Relaxed structures: amorphous Ta68Ba21Bi11 oxide

A learned potential made each cell by melting and quenching, and DFT then relaxed it at 0 K.

A cell of the glass, with its volume free (Ba7Bi4O68Ta22), relaxed in r2SCAN+rVV10:
101
Lattice="11.6531 0 0 0 11.6531 0 0 0 11.6531" pbc="T T T"
O 5.444 3.51 0.293
O 1.152 9.684 0.251
O 10.393 2.655 0.548
O 3.315 7.379 0.586
O 10.591 7.391 0.608
O 10.703 11.483 0.662
Bi 5.492 7.052 0.888
O 3.947 9.986 1.146
O 7.91 6.52 1.438
Ba 6.958 10.93 1.37
Ta 10.84 1.32 1.851
O 1.052 0.695 2.017
Ba 1.658 5.6 2.171
O 8.985 0.843 2.265
O 3.711 1.034 2.274
O 4.895 5.586 2.3
O 8.501 9.241 2.415
Ba 11.166 9.392 2.375
O 0.231 3.002 2.637
O 5.984 7.934 2.773
Ta 3.519 10.844 2.831
Ba 5.482 2.944 2.914
O 2.904 3.476 2.881
Ta 2.033 1.889 3.209
Ta 7.923 7.721 3.245
O 2.058 9.684 3.224
O 9.651 6.904 3.516
O 6.957 0.828 3.809
O 0.688 7.394 3.786
O 4.92 10.349 3.843
O 10.789 1.111 3.887
O 9.211 3.046 4.041
Ta 5.063 6.186 4.164
Ta 8.738 1.101 4.254
O 3.316 6.953 4.304
O 2.715 0.435 4.424
O 7.064 6.069 4.375
Ta 11.08 3.126 4.494
O 11.475 4.988 4.572
O 4.676 4.564 4.8
O 1.237 2.469 4.908
Ta 10.866 6.826 5.029
Bi 2.031 8.496 5.002
O 7.717 8.375 5.075
O 10.713 8.777 5.22
O 9.123 11.062 5.179
O 0.345 11.111 5.797
Ba 6.393 10.915 5.95
O 8.303 1.796 6.092
Ba 2.308 4.697 6.116
O 5.425 6.952 6.108
O 9.421 6.542 6.29
Ta 7.542 6.797 6.26
O 10.83 2.903 6.421
Ta 10.43 10.258 6.417
O 5.859 2.445 6.472
O 0.585 6.89 6.457
Bi 2.207 0.168 6.584
O 3.029 2.17 6.773
O 7.457 4.881 6.796
Ta 7.52 3.075 7.223
O 2.931 7.494 7.423
O 10.096 0.177 7.588
O 9.27 9.271 7.693
Ta 4.481 2.595 7.843
O 0.333 9.287 7.769
O 4.164 4.421 7.864
Ta 4.786 7.648 7.854
O 7.038 7.769 7.857
O 4.854 9.506 7.9
Ta 10.845 1.834 7.991
O 0.915 1.21 8.064
O 4.894 0.56 8.262
Ta 1.04 7.65 8.286
O 8.954 2.859 8.548
O 7.127 10.732 8.482
O 1.445 5.461 8.635
O 6.41 2.981 8.872
Ta 8.078 9.206 9.197
O 11.252 3.429 9.32
O 11.134 6.974 9.29
O 4.904 6.974 9.524
Ta 5.341 10.78 9.456
O 4.083 2.534 9.804
Ta 0.042 5.211 9.846
O 10.332 1.211 9.95
O 2.028 8.074 9.868
O 3.63 10.246 10.159
Ba 3.485 5.041 10.323
O 8.281 7.523 10.328
O 9.297 10.018 10.376
Bi 11.225 10.867 10.382
Ta 9.523 2.855 10.545
O 6.442 9.49 10.479
Ta 5.827 2.332 10.627
O 9.69 4.904 10.774
O 5.721 0.461 10.948
O 7.809 2.402 11.065
O 1.032 5.122 11.355
Ta 2.788 9.065 11.412
Ta 9.131 6.575 11.648

A cell of the glass, with its volume free (Ba7Bi3O69Ta23), relaxed in r2SCAN+rVV10:
102
Lattice="11.5395 0 0 0 11.5395 0 0 0 11.5395" pbc="T T T"
Ba 10.058 5.395 0.044
O 0.605 9.545 0.17
Ta 3.591 3.312 0.403
O 3.068 9.909 0.436
O 11.352 0.32 0.561
Ta 9.073 0.757 0.612
O 8.38 10.29 0.645
O 7.407 1.419 0.742
O 10.031 2.481 0.8
O 3.602 5.331 0.809
Ta 0.409 2.136 1.115
O 1.621 3.663 1.118
Ta 6.746 6.66 1.112
O 5.176 7.98 1.12
O 7.877 5.197 1.216
O 2.405 7.546 1.2
O 1.996 0.921 1.63
Ta 1.366 10.671 1.605
O 4.681 2.537 1.687
O 0.275 6.142 1.684
Ta 2.111 5.815 2.169
O 7.611 8.012 2.234
O 10.254 8.532 2.341
Ta 8.668 9.54 2.309
O 4.78 10.597 2.268
Ta 3.968 8.719 2.351
O 9.292 0.12 2.476
Ba 7.229 3.228 2.782
O 5.865 5.757 2.781
O 11.482 2.16 2.913
O 2.268 9.577 2.86
O 0.215 10.971 3.086
O 2.96 4.406 3.248
O 3.505 6.866 3.218
Ta 10.997 6.989 3.42
Bi 3.698 2.134 3.651
O 9.911 5.632 3.796
O 7.543 10.166 3.806
O 1.154 6.277 3.929
O 5.02 8.799 3.937
Ta 10.527 0.565 3.978
O 5.593 1.068 3.986
Ta 5.734 10.69 3.97
Ta 4.57 5.448 4.175
O 9.051 1.895 4.525
O 5.067 3.622 4.453
O 10.79 8.125 4.956
O 9.968 10.692 5.081
Ba 0.598 4.025 5.307
O 0.088 1.27 5.364
O 3.035 5.254 5.681
O 5.267 6.333 5.73
O 5.281 10.642 5.761
O 2.75 1.821 5.864
O 2.431 10.576 6.207
Ta 8.703 2.107 6.378
Ba 6.578 8.519 6.404
Ta 10.584 9.347 6.425
Ta 1.444 0.661 6.619
O 7.197 3.083 6.616
O 7.773 0.376 6.859
Ba 5.211 1.349 6.898
O 9.924 3.524 6.856
Ta 3.642 6.347 7.066
O 3.815 8.264 7.198
O 9.024 8.999 7.265
O 11.496 10.819 7.311
O 0.112 8.056 7.447
O 0.669 2.206 7.641
O 1.995 6.309 7.934
Ta 3.172 9.984 7.894
O 9.576 1.434 8.096
O 2.34 0.357 8.36
O 4.6 5.43 8.44
O 0.004 4.772 8.484
O 7.26 7.269 8.509
O 4.699 10.634 8.584
Ta 10.65 3.057 8.722
Ta 0.187 6.677 8.702
Ta 8.063 0.153 8.774
Ba 7.198 4.724 8.818
Bi 2.324 2.679 9.108
O 9.83 6.699 9.146
O 6.705 1.197 9.294
O 1.973 9.425 9.302
O 7.523 9.958 9.299
Ta 8.513 8.198 9.521
O 10.168 9.261 9.72
O 9.295 3.649 9.79
Bi 11.481 10.827 9.822
O 0.381 2.526 10.211
O 2.554 4.57 10.248
O 3.592 7.476 10.21
O 9.346 0.371 10.28
Ta 4.146 5.673 10.369
O 0.787 7.125 10.417
O 4.916 3.735 10.675
O 3.027 1.783 10.945
O 5.914 6.044 10.984
Ta 2.153 8.444 11.049
O 8.069 7.512 11.219
Ba 5.242 11.46 11.282

A cell of the glass, with its volume free (Ba7Bi4O68Ta22), relaxed in r2SCAN+rVV10:
101
Lattice="11.715 0 0 0 11.715 0 0 0 11.715" pbc="T T T"
O 6.525 2.133 0.022
O 7.372 10.283 0.07
O 3.48 10.789 0.13
Ta 0.661 8.52 0.294
O 9.487 0.016 0.555
O 3.772 2.769 0.655
O 11.339 4.533 0.859
Ta 3.832 6.539 1.13
O 2.053 7.317 1.116
O 1.275 10.031 1.227
O 6.075 4.128 1.446
O 8.796 3.351 1.656
Ta 7.218 2.552 1.848
Ta 8.197 10.69 1.77
Ba 11.06 2.001 1.909
O 8.636 8.609 1.878
O 11.397 7.967 1.998
Ta 2.75 11.023 1.986
O 2.389 1.101 2.063
O 7.436 0.667 2.179
O 3.169 4.987 2.171
O 5.118 7.143 2.224
Ta 3.082 3.061 2.501
Ba 7.534 6.084 2.538
O 4.518 10.886 2.633
O 9.823 10.623 2.865
Ta 10.098 8.68 3.097
O 1.374 3.229 3.165
Ba 0.578 5.644 3.208
O 7.304 10.14 3.492
O 2.012 10.267 3.644
O 6.842 2.895 3.751
O 4.001 2.672 4.037
O 9.677 7.127 4.118
O 10.148 1.859 4.179
Bi 5.428 10.308 4.392
O 11.115 9.418 4.676
O 9.222 4.619 4.899
O 7.209 6.515 5.009
O 1.423 7.388 5.007
Ta 1.271 9.228 5.067
O 6.059 0.543 5.152
O 4.33 6.46 5.246
Ta 6.428 2.342 5.5
Ta 9.982 3.036 5.54
Ba 8.99 11.144 5.556
O 0.032 3.851 5.674
Bi 2.15 2.609 5.78
O 3.081 9.348 5.904
O 8.197 2.209 6.037
O 5.713 4.119 5.967
Ta 9.002 6.472 6
Ta 5.812 6.04 6.185
O 2.048 0.419 6.503
O 9.054 8.2 6.574
O 10.571 1.091 6.654
O 2.098 4.774 6.661
O 10.59 5.945 6.927
Bi 2.752 6.87 6.897
O 0.924 9.648 6.985
O 4.583 10.944 7.032
O 3.818 2.539 7.115
O 5.93 7.852 7.111
O 7.808 5.545 7.406
Ta 2.605 10.654 7.367
Ta 0.325 4.762 7.57
O 6.407 2.467 7.742
O 10.274 3.463 7.656
Ta 5.478 9.528 7.833
O 1.061 2.717 7.931
O 4.782 5.517 7.924
O 7.196 10.324 7.967
Ta 4.943 3.562 8.149
O 0.966 6.466 8.179
Ta 11.232 1.626 8.28
O 3.77 8.735 8.535
Ba 10.84 8.42 8.589
Bi 8.303 3.736 8.794
O 0.209 0.048 9.055
O 2.958 11.003 9.213
O 9.29 10.907 9.484
O 0.132 4.441 9.573
O 10.116 1.737 9.835
O 4.128 3.074 9.798
O 6.315 4.201 9.818
O 8.281 8.317 9.831
O 5.637 9.727 9.803
Ba 6.215 6.74 9.871
Ta 7.721 10.018 9.909
O 9.097 5.093 10.425
Ba 2.393 1.389 10.464
O 1.863 8.758 10.517
Ta 3.616 9.46 10.46
Ta 10.687 11.636 10.808
Ta 10.892 5.237 10.956
O 11.339 7.054 11.031
O 11.139 9.747 11.097
Ta 5.278 3.543 11.413
O 4.282 7.983 11.42
O 4.571 5.401 11.489
O 0.339 0.776 11.683

A cell of the glass, with its volume free (Ba7Bi3O69Ta23), relaxed in r2SCAN+rVV10:
102
Lattice="11.4218 0 0 0 11.4218 0 0 0 11.4218" pbc="T T T"
Ba 1.409 1.222 0.196
O 10.1 5.567 0.176
O 9.674 8.484 0.54
O 8.16 1.582 0.613
Ba 5.158 6.608 1.044
Ta 0.105 4.85 1.226
Ta 2.74 9.318 1.207
O 5.547 0.835 1.347
Ta 4.924 2.796 1.274
O 2.756 7.37 1.271
O 0.666 8.872 1.504
Ta 8.968 6.812 1.569
O 7.79 10.61 1.889
O 2.788 11.111 1.86
O 4.701 4.451 2.045
O 10.628 3.519 2.064
O 11.005 6.6 2.105
O 7.213 8.033 2.059
Ta 7.413 1.106 2.271
O 1.691 5.281 2.256
O 8.208 5.311 2.282
O 4.918 9.67 2.438
O 6.518 2.787 2.558
O 0.405 1.301 2.7
O 3.77 2.01 2.737
Ta 1.36 7.194 2.735
Ba 10.383 10.634 2.692
Ta 4.281 0.153 3.066
O 2.335 8.795 3.217
Ta 6.711 9.495 3.177
O 8.936 1.697 3.276
O 9.292 7.618 3.376
O 6.232 0.088 3.743
Ta 10.885 2.462 3.75
Bi 7.742 4.134 4.068
O 4.248 6.586 4.162
Ba 3.31 4.128 4.257
O 8.294 9.888 4.386
O 1.113 6.638 4.53
O 0.839 3.452 4.622
O 9.857 4.204 4.602
O 3.639 11.182 4.691
O 6.064 8.648 4.826
O 7.178 6.052 4.927
O 11.091 9.27 4.863
Ta 9.475 8.481 5.024
O 10.569 1.17 5.195
Ta 5.579 6.849 5.372
Ba 2.317 9.028 5.742
O 6.538 2.791 5.836
Bi 11.327 5.171 5.802
O 9.749 6.925 6.213
O 4.925 5.012 6.411
O 1.503 1.322 6.559
Ba 6.922 11.141 6.705
O 8.877 9.147 6.861
Ta 11.043 1.44 6.995
O 4.308 1.906 7.227
O 5.28 7.48 7.185
O 10.666 3.214 7.38
Ta 5.72 3.319 7.36
O 2.857 6.404 7.377
O 9.49 0.389 7.554
O 2.973 10.671 7.699
O 0.259 7.717 7.756
Ta 2.775 1.115 7.96
Ta 9.674 7.888 8.011
O 6.57 5.001 8.193
Ta 4.599 6.046 8.268
O 6.789 2.234 8.535
O 0.27 0.571 8.718
O 4.194 4.085 8.697
O 9.461 5.986 8.691
Ta 1.653 6.979 8.816
O 1.117 5.095 8.881
O 7.958 7.825 8.947
O 5.441 10.128 8.926
O 1.985 2.598 8.992
O 2.893 8.423 8.959
O 10.218 9.398 9.297
Ta 9.909 0.098 9.473
Bi 10.506 4.18 9.509
Ta 3.737 10.06 9.529
Ta 7.583 6.005 9.583
O 8.004 0.199 9.788
O 3.302 0.506 9.814
O 5.706 6.645 9.785
Ta 2.642 4.097 9.931
O 3.218 5.99 9.938
O 9.74 1.988 9.969
O 8.232 4.117 10.032
Ta 7.686 2.257 10.283
O 0.56 7.453 10.405
Ba 7.04 9.455 10.937
O 1.744 9.896 11.002
Ta 11.264 9.056 11.111
O 6.136 2.951 11.153
O 1.006 3.985 11.206
O 10.694 10.985 11.22
O 4.227 9.333 11.312
O 3.457 3.143 11.366
O 7.725 6.588 11.382

A cell of the glass, with its volume free (Ba7Bi4O68Ta22), relaxed in r2SCAN+rVV10:
101
Lattice="11.5179 0 0 0 11.5179 0 0 0 11.5179" pbc="T T T"
Bi 7.606 6.423 0.055
Ta 7.681 9.831 0.279
O 2.973 4.729 0.431
Ba 6.632 1.885 0.819
O 0.312 3.834 0.867
Ba 10.993 1.011 1.107
O 3.286 1.777 1.172
Ta 4.603 5.264 1.199
O 6.518 8.304 1.212
O 6.319 10.851 1.422
Ta 11.231 5.627 1.476
O 3.792 9.247 1.5
O 9.298 5.385 1.595
O 10.932 7.588 1.653
O 6.654 5.628 2.024
O 8.793 10.054 2.21
O 4.869 3.68 2.285
O 3.919 6.552 2.311
Ta 5.432 9.374 2.321
O 11.356 10.264 2.676
O 8.734 1.213 2.768
Bi 2.551 2.993 2.759
O 0.753 5.694 3
Ta 10.229 8.712 2.956
Bi 2.102 10.066 3.102
O 1.701 0.95 3.199
Ta 8.128 5.618 3.231
O 8.704 7.399 3.2
O 5.816 1.537 3.427
O 11.136 2.433 3.489
O 7.564 3.522 3.496
O 4.272 10.607 3.718
O 5.455 8.118 3.819
O 9.788 4.573 3.928
Ta 8.555 11.082 3.918
O 6.768 10.271 3.968
Ta 9.332 2.611 4.052
Ta 5.613 3.37 4.247
O 11.398 7.902 4.305
O 2.575 8.021 4.269
Ta 4.224 6.804 4.363
O 5.464 5.263 4.521
Ta 5.566 0.147 4.638
O 3.837 2.763 4.564
O 2.754 5.461 4.626
Ta 0.478 0.923 4.719
O 9.456 9.657 4.68
Ta 1.182 6.507 4.777
O 10.014 0.719 4.884
O 8.009 5.686 5.212
O 1.266 10.724 5.18
O 7.505 0.612 5.359
O 0.056 5.222 5.684
O 1.123 2.021 5.946
O 9.074 3.107 5.894
O 6.212 2.883 6.009
Ta 9.707 5.11 5.975
O 4.676 0.157 6.238
O 4.342 7.146 6.219
O 1.624 7.143 6.641
O 9.734 6.935 6.677
Ba 11.016 9.238 6.727
Ba 3.279 9.551 6.716
Ta 7.634 1.744 7.156
Ba 3.367 2.297 7.218
Ba 6.319 5.499 7.307
O 3.934 4.758 7.486
O 9.301 1.155 7.708
Ta 2.977 6.302 7.794
O 9.457 4.827 7.886
O 6.717 0.482 8.084
Bi 6.854 9.656 8.333
O 11.422 11.372 8.253
O 7.648 3.187 8.46
O 8.871 10.148 8.513
Ta 9.476 6.841 8.639
O 3.989 7.49 8.732
O 7.7 7.506 8.661
O 1.801 9.229 8.936
O 2.613 0.481 8.961
O 10.758 8.008 9.004
O 1.974 5.593 9.264
Ta 9.744 0.116 9.363
Ta 1.238 10.84 9.552
Ta 9.142 3.697 9.679
O 11.204 3.955 9.752
O 9.75 1.914 10.157
O 2.245 2.788 10.235
O 9.379 5.679 10.186
O 6.439 9.697 10.338
O 4.936 1.291 10.47
Ta 1.24 4.401 10.639
O 11.089 10.957 10.629
Ta 3.194 1.252 10.893
Ba 2.851 7.79 11.044
O 8.54 11.346 11.004
O 7.979 3.812 11.09
O 5.354 5.96 11.16
O 2.096 11.171 11.325
O 8.76 8.389 11.406
O 0.7 6.16 11.467
